Relaxed point defects in Sr8Al7 (P213)

Each is one defect in a periodic cell, named by the atoms that it adds and removes. Nearby atoms may have rearranged, and its site needn't be the most stable one. Unless it was free, the lattice is the bulk crystal's, which may come from another functional.

One interstitial Cu atom (Al56CuSr64, net moment 22 μB), relaxed in r2SCAN with the lattice free:
121
Lattice="-12.7679 -0.0358 -12.7689 0.0023 12.7348 -12.7352 12.7335 -12.734 -0.0012" pbc="T T T"
Al -7.146 6.422 -23.306
Al -8.71 8.652 -23.224
Sr -3.961 5.686 -22.412
Sr -2.431 -0.627 -22.075
Sr -0.682 3.231 -21.604
Al -4.098 2.28 -21.469
Sr -5.805 9.255 -21.543
Al 0.763 -0.017 -21.313
Al -0.041 -2.175 -19.972
Al -6.327 2.198 -19.904
Sr -7.19 5.557 -19.946
Sr -9.655 8.786 -19.816
Sr 2.875 2.382 -19.739
Al 2.107 -0.82 -19.155
Al -4.193 0.721 -19.229
Al -4.244 7.159 -19.157
Al -10.549 5.6 -19.08
Sr -3.492 3.959 -18.562
Sr -3.3 -2.475 -18.524
Sr -0.849 0.79 -18.364
Al 0.042 4.149 -18.406
Sr 5.499 -0.84 -18.311
Al -6.401 8.502 -18.342
Al -5.587 6.345 -17
Al 0.707 -6.46 -16.946
Al -10.468 4.035 -16.852
Al 0.717 6.305 -16.944
Sr 0.557 -2.934 -16.779
Al 2.276 4.067 -16.83
Sr -7.062 3.091 -16.718
Sr -8.787 6.941 -16.247
Sr -2.489 -5.756 -16.055
Sr -2.459 7.005 -16.037
Sr 2.401 0.649 -15.907
Sr -4.024 0.57 -15.702
Sr 8.722 0.588 -15.66
Sr -0.641 -9.307 -15.186
Sr -5.77 -3.287 -15.243
Sr 6.993 -3.269 -15.216
Sr -0.623 3.447 -15.171
Al -2.363 -2.349 -15.117
Al -2.322 10.424 -15.078
Al -0.799 -0.119 -15.036
Al -7.216 -0.028 -14.944
Al 5.509 -0.007 -14.891
Sr 0.776 -5.596 -13.604
Al -0.132 -2.269 -13.555
Al -6.399 2.12 -13.588
Sr -5.553 5.511 -13.608
Sr 0.8 7.161 -13.588
Al 6.329 2.136 -13.542
Al -0.081 10.516 -13.519
Sr 3.217 -8.835 -13.438
Sr -9.321 -2.418 -13.395
Sr 3.434 -2.405 -13.381
Sr 3.229 3.912 -13.331
Al -2.281 -0.787 -12.887
Al -2.19 -7.203 -12.796
Al 10.503 -0.751 -12.838
Al -8.557 0.776 -12.785
Al -2.13 5.518 -12.774
Al 4.135 -5.638 -12.714
Al 4.147 0.815 -12.722
Al 4.148 7.124 -12.691
Sr -2.948 -4.011 -12.199
Sr -2.903 8.733 -12.181
Sr -3.15 2.413 -12.119
Sr 9.595 2.441 -12.108
Sr 0.778 -11.943 -11.977
Al -0.031 -8.544 -11.992
Al -6.472 -4.179 -12.047
Al 6.291 -4.176 -12.039
Sr -5.609 -0.836 -11.978
Sr 7.147 -0.819 -11.957
Sr 0.708 0.717 -12.048
Al 0.045 4.157 -11.948
Al -0.834 -6.386 -10.648
Al 5.608 -6.312 -10.563
Al -0.784 6.34 -10.632
Al 4.053 -4.061 -10.481
Sr 0.634 -3.138 -10.354
Sr -6.983 2.887 -10.387
Sr 5.703 2.922 -10.355
Cu 2.447 2.504 -10.302
Sr 0.649 9.61 -10.328
Sr 2.367 -6.97 -9.881
Sr 2.402 5.725 -9.846
Sr -3.925 5.697 -9.654
Sr -8.849 -0.669 -9.536
Sr 3.893 -0.556 -9.531
Sr -2.42 -0.613 -9.321
Sr -0.577 3.241 -8.856
Sr 6.942 -3.462 -8.799
Al -4.075 2.288 -8.701
Al 0.797 0.049 -8.607
Al -5.652 0.054 -8.619
Al 7.107 0.08 -8.61
Sr -0.855 -5.541 -7.256
Sr 5.539 -7.18 -7.215
Sr 11.902 -5.543 -7.23
Al -0.022 -2.122 -7.246
Al 6.407 -10.529 -7.147
Sr 3.099 -3.911 -7.072
Sr 2.905 2.416 -7.051
Al -4.19 0.73 -6.463
Al 8.498 -5.569 -6.411
Al 2.121 -0.771 -6.428
Al 2.19 -7.112 -6.346
Sr 9.256 -8.764 -5.811
Sr -3.283 -2.448 -5.761
Al 6.343 -4.22 -5.605
Sr 5.524 -0.817 -5.579
Sr -0.834 0.812 -5.607
Al 0.064 4.161 -5.645
Al 7.15 -6.376 -4.256
Sr 0.573 -2.891 -4.033
Sr 5.682 -9.621 -3.946
Sr 3.955 -5.777 -3.497
Sr 2.426 0.662 -3.16
Al -0.765 -0.069 -2.252
Sr 7.175 -7.194 -0.852
